Relaxed structures from a DFT study of the gas-phase reaction MoH2Cp2 + Si(OH)(OSiH3)3 → MoHCp2(OH) + SiH(OSiH3)3; second reactant: a molecular model of a lone silanol, surface modeled: silica

They can include metastable forms and fragments. Learned potentials proposed many of the starting structures.

The reactants' complex (10 C, 22 H, 1 Mo, 4 O and 4 Si atoms, singlet), relaxed in ωB97X-D3(BJ):
41
pbc="F F F"
Mo -0.098 0.48 -1.902
C 0.3 -1.759 -1.498
H 0.03 -2.249 -0.565
C 1.532 -1.085 -1.749
H 2.383 -1.04 -1.072
C 1.463 -0.578 -3.088
H 2.259 -0.046 -3.606
C 0.191 -0.932 -3.651
H -0.157 -0.723 -4.661
C -0.514 -1.67 -2.659
H -1.512 -2.089 -2.767
C 0.89 2.363 -2.573
H 1.761 2.36 -3.226
C 0.922 2.362 -1.14
H 1.805 2.385 -0.504
C -0.43 2.427 -0.695
H -0.752 2.431 0.345
C -1.283 2.464 -1.83
H -2.369 2.511 -1.803
C -0.477 2.419 -3.005
H -0.837 2.473 -4.03
H -1.738 0.186 -1.967
H -0.596 0.088 -0.359
O 1.441 0.289 1.354
H 1.127 0.364 0.43
Si 0.371 -0.415 2.351
O -1.09 0.299 2.306
Si -2.567 0.007 1.653
H -3.554 -0.093 2.759
H -2.572 -1.267 0.89
H -2.954 1.131 0.768
O 0.967 -0.29 3.853
Si 2.139 0.611 4.569
H 2.019 0.42 6.036
H 1.965 2.049 4.242
H 3.484 0.166 4.124
O 0.183 -1.991 1.977
Si -0.726 -3.231 2.55
H -1.881 -2.707 3.325
H -1.22 -4.019 1.393
H 0.097 -4.101 3.426
